Relaxed surfaces of CaTiO3 (R-3)

Miller indices refer to the conventional cell with roughly a = 5.3 Å, c = 15.1 Å. A slab's termination, or an adsorbate's site, needn't be the most stable one. Unless it was free, the lattice is the bulk crystal's, which may come from another functional.

A (01-12) slab (4 Ca, 12 O and 4 Ti atoms), relaxed in RPBE:
20
Lattice="5.3736 0 0 0 5.9818 0 0 0 21.7356" pbc="T T F"
O 4.808 3.153 7.569
O 3.818 0.407 7.876
Ca 2.826 4.316 7.855
Ti 5.182 1.521 8.312
O 1.19 0.022 8.658
O 1.719 2.551 8.994
Ti 2.563 1.045 9.655
Ca 0.085 4.262 9.676
O 4.408 1.862 9.969
O 3.331 4.99 10.294
O 2.042 0.992 11.441
O 0.966 4.12 11.767
Ca 5.288 1.719 12.06
Ti 2.81 4.937 12.08
O 3.654 3.431 12.741
O 4.184 5.96 13.078
Ti 0.191 4.461 13.423
Ca 2.548 1.666 13.881
O 1.555 5.575 13.86
O 0.565 2.829 14.167

A (01-12) slab with H added as an adsorbate (4 Ca, 1 H, 12 O and 4 Ti atoms, net moment 0.9 μB), relaxed in RPBE with the first 10 atoms held:
21
Lattice="5.3736 0 0 0 5.9818 0 0 0 21.7356" pbc="T T F"
O 4.808 3.153 6.319
O 3.818 0.407 6.626
Ca 2.826 4.316 6.605
Ti 5.182 1.521 7.062
O 1.19 0.022 7.408
O 1.719 2.551 7.744
Ti 2.563 1.045 8.405
Ca 0.085 4.262 8.426
O 4.408 1.862 8.719
O 3.331 4.99 9.044
O 2.025 0.987 10.182
O 1.003 4.022 10.575
Ca 5.324 1.828 10.775
Ti 2.752 4.939 10.819
O 3.734 3.481 11.608
O 4.195 0.093 11.814
Ti 0.062 4.647 12.162
Ca 2.627 1.64 12.546
O 1.565 5.61 12.572
O 0.652 2.751 13.07
H 0.227 2.55 13.916

A (11-20) slab (6 Ca, 18 O and 6 Ti atoms), relaxed in RPBE:
30
Lattice="5.9818 0 0 1.1547 7.9576 0 0 0 23.7192" pbc="T T F"
O 3.059 5.94 8.024
O 4.648 2.781 8.374
O 0.961 0.879 8.635
Ca 2.333 2.701 8.896
Ca 4.985 5.083 8.881
Ti 2.147 7.023 9.097
Ti 5.104 1.379 9.442
O 6.206 7.157 9.388
O 1.597 4.568 10.123
O 3.466 1.389 10.341
O 2.964 6.919 10.771
O 5.975 2.061 10.973
O 4.409 4.604 11.117
Ti 2.495 5.04 11.568
Ca 5.296 6.895 11.672
Ca 1.841 1.063 12.047
Ti 4.641 2.918 12.151
O 2.728 3.354 12.602
O 1.162 5.896 12.746
O 4.172 1.038 12.948
O 3.671 6.568 13.378
O 5.539 3.389 13.596
O 0.931 0.8 14.331
Ti 2.032 6.579 14.277
Ti 4.99 0.935 14.622
Ca 2.151 2.875 14.838
Ca 4.804 5.257 14.823
O 6.175 7.079 15.084
O 2.488 5.177 15.345
O 4.077 2.018 15.695
